Relaxed point defects in CaTa4O11 (P6322)

Each is one defect in a periodic cell, named by the atoms that it adds and removes. Nearby atoms may have rearranged, and its site needn't be the most stable one. Unless it was free, the lattice is the bulk crystal's, which may come from another functional.

Mn in place of one Ta atom (Ca14MnO154Ta55, atomic moments summing to 2 μB), loosely relaxed in r2SCAN:
224
Lattice="-6.2216 0 12.2868 -9.3324 -5.388 -12.2868 -3.1108 -16.1641 0" pbc="T T T"
O -10.965 -19.563 -10.353
O -11.871 -15.882 -10.369
O -11.424 -13.121 -10.38
O -10.949 -8.741 -10.359
Ca -12.478 -17.972 -9.226
Ta -12.448 -14.37 -9.223
Ca -9.338 -12.567 -9.22
Ta -9.353 -8.962 -9.209
O -13.994 -19.528 -8.07
O -10.32 -18.511 -8.094
O -13.048 -15.866 -8.068
O -10.862 -14.123 -8.06
O -9.93 -10.472 -8.058
O -7.747 -8.723 -8.065
O -10.366 -7.714 -8.053
O -6.759 -5.13 -8.118
O -12.453 -17.966 -6.611
O -9.353 -12.573 -6.567
O -6.227 -7.187 -6.561
O -12.454 -7.175 -6.535
Ta -13.567 -19.622 -6.162
Ta -10.47 -18.111 -6.167
O -8.585 -17.501 -6.169
Ta -13.339 -16.17 -6.154
O -10.886 -16.174 -6.152
O -8.569 -6.711 -6.159
Ta -7.087 -5.395 -6.16
O -8.559 -4.057 -6.2
O -8.59 -14.842 -6.14
Ta -10.467 -14.237 -6.144
Ta -13.57 -12.709 -6.144
Ta -7.359 -12.709 -6.143
O -11.696 -12.095 -6.148
Ta -10.227 -10.772 -6.144
O -7.779 -10.773 -6.149
O -11.691 -9.44 -6.136
Ta -7.353 -8.839 -6.149
Ta -10.456 -7.316 -6.129
O -10.871 -5.384 -6.145
O -6.232 -3.597 -5.755
O -12.459 -14.372 -5.728
O -9.345 -8.973 -5.719
O -10.868 -18.227 -4.25
O -13.454 -19.238 -4.245
O -13.037 -16.476 -4.243
O -6.834 -16.46 -4.236
O -10.372 -13.818 -4.228
O -13.969 -12.827 -4.224
O -7.772 -12.82 -4.231
O -9.939 -11.056 -4.23
O -13.43 -8.426 -4.199
O -7.243 -8.427 -4.231
O -10.852 -7.4 -4.216
O -4.639 -7.43 -4.22
O -6.818 -5.678 -4.248
O -12.982 -5.645 -4.166
O -4.157 -3.053 -4.239
Ta -12.459 -17.98 -3.084
Ca -12.458 -14.377 -3.063
Ca -6.268 -14.37 -3.065
Ta -9.368 -12.561 -3.069
Ca -9.347 -8.966 -3.072
Ta -6.231 -7.183 -3.066
Ca -6.242 -3.602 -3.084
Ta -3.153 -1.805 -3.073
Ca -15.573 -19.769 -3.021
Ta -12.461 -7.175 -3.043
O -11.45 -19.236 -1.925
O -14.068 -18.245 -1.935
O -11.891 -16.474 -1.926
O -5.688 -16.467 -1.917
O -14.554 -13.839 -1.901
O -8.382 -13.825 -1.919
O -10.968 -12.791 -1.912
O -4.741 -12.813 -1.919
O -14.968 -11.06 -1.92
O -8.776 -11.05 -1.918
O -11.433 -8.427 -1.923
O -5.221 -8.438 -1.91
O -14.07 -7.374 -1.935
O -7.828 -7.419 -1.915
O -5.657 -5.673 -1.912
O -2.148 -3.069 -1.932
O -4.75 -2.053 -1.913
O -11.791 -5.665 -1.76
O -15.563 -8.956 -0.454
O -6.311 -14.366 -0.45
O -12.466 -14.345 -0.404
O -3.103 -8.987 -0.402
O -9.346 -8.935 -0.397
O -6.252 -3.617 -0.404
O -15.608 -19.906 -0.348
Ta -17.595 -19.662 0.004
Ta -14.474 -18.236 -0.018
O -16.338 -17.577 -0.03
O -10.156 -17.528 0.013
O -13.993 -16.226 -0.009
Ta -11.636 -16.174 -0.003
O -7.813 -16.18 0
Ta -5.43 -16.164 0.002
O -16.312 -14.931 0.004
O -10.118 -14.905 -0.014
O -4.023 -14.767 0.02
Ta -14.469 -14.325 0.002
Ta -8.295 -14.239 0
Ta -5.147 -12.752 0.001
Ta -11.378 -12.618 -0.003
O -7.022 -12.088 0.007
O -13.193 -11.98 0.008
Ta -8.493 -10.765 0
O -4.695 -10.793 -0.002
Ta -2.259 -10.814 -0.001
Ta -14.702 -10.746 0.007
O -10.896 -10.707 -0.002
O -7.012 -9.435 0.004
O -13.231 -9.347 0.036
Ta -5.113 -8.877 -0.001
Ta -11.355 -8.724 0.015
Ta -14.467 -7.281 0
Ta -8.203 -7.319 0.012
Ta -1.985 -7.292 -0.002
O -10.172 -6.746 0.039
O -3.853 -6.691 -0.007
O -14.369 -5.388 0
Mn -11.4 -5.403 0.001
O -7.91 -5.392 0.01
Ta -5.304 -5.383 0.002
O -1.544 -5.365 0.008
O -3.878 -4.055 -0.005
O -10.176 -4.031 -0.039
Ta -8.231 -3.461 -0.002
Ta -1.988 -3.394 0
Ta -5.155 -1.938 0.003
O -0.903 -1.408 -0.008
O -12.487 -7.032 0.349
O -12.479 -18.004 0.403
O -15.541 -12.587 0.391
O -9.378 -12.564 0.42
O -3.143 -12.594 0.444
O -6.22 -7.175 0.397
O -3.178 -1.806 0.458
O -11.793 -5.107 1.76
O -14.552 -18.505 1.925
O -11.888 -15.886 1.919
O -5.698 -15.876 1.93
O -14.058 -14.13 1.905
O -7.868 -14.132 1.916
O -11.463 -13.105 1.904
O -5.274 -13.1 1.932
O -14.984 -10.47 1.919
O -8.778 -10.469 1.921
O -10.95 -8.689 1.927
O -4.711 -8.717 1.907
O -14.583 -7.691 1.915
O -8.329 -7.703 1.929
O -5.655 -5.099 1.908
O -7.848 -3.366 1.929
O -5.254 -2.34 1.927
Ta -15.572 -19.768 3.036
Ca -12.455 -7.174 3.02
Ca -12.464 -17.963 3.08
Ta -12.457 -14.365 3.063
Ta -6.27 -14.364 3.07
Ca -9.36 -12.562 3.07
Ta -9.343 -8.971 3.082
Ca -6.231 -7.182 3.082
Ta -6.25 -3.595 3.075
Ca -3.139 -1.799 3.074
O -13.043 -15.868 4.227
O -10.865 -14.122 4.224
O -13.472 -13.115 4.224
O -7.27 -13.117 4.238
O -9.933 -10.474 4.238
O -7.756 -8.736 4.236
O -10.352 -7.712 4.235
O -4.126 -7.72 4.226
O -6.807 -5.097 4.241
O -10.853 -3.377 4.211
O -4.643 -3.341 4.246
O -7.233 -2.332 4.24
O -6.844 -15.874 4.259
O -12.454 -17.961 5.717
O -9.353 -12.574 5.732
O -6.231 -7.186 5.725
Ta -13.347 -16.168 6.137
O -10.872 -16.165 6.142
Ta -10.467 -14.234 6.144
O -11.7 -12.101 6.142
O -5.465 -12.113 6.136
O -5.469 -9.455 6.142
Ta -10.456 -7.325 6.148
O -10.881 -5.391 6.148
O -8.572 -4.059 6.146
Ta -10.457 -3.456 6.125
Ta -7.101 -16.155 6.162
O -8.578 -14.836 6.173
Ta -7.358 -12.714 6.158
Ta -10.233 -10.778 6.151
O -7.765 -10.781 6.16
O -11.693 -9.449 6.152
Ta -7.348 -8.847 6.157
O -8.573 -6.715 6.155
Ta -7.107 -5.39 6.159
O -4.663 -5.383 6.161
Ta -4.242 -3.448 6.153
Ta -7.347 -1.929 6.158
O -5.457 -1.327 6.197
O -12.464 -14.371 6.555
O -6.23 -14.366 6.56
O -9.344 -8.983 6.575
O -6.229 -3.587 6.597
O -10.377 -13.835 8.06
O -7.76 -12.837 8.071
O -9.935 -11.077 8.065
O -7.236 -8.438 8.065
O -6.817 -5.684 8.071
O -7.772 -2.039 8.062
Ta -9.364 -12.589 9.219
Ca -9.338 -8.986 9.221
Ta -6.215 -7.184 9.229
Ca -6.244 -3.583 9.223
O -8.371 -13.862 10.377
O -8.767 -11.087 10.373
O -7.82 -7.436 10.376
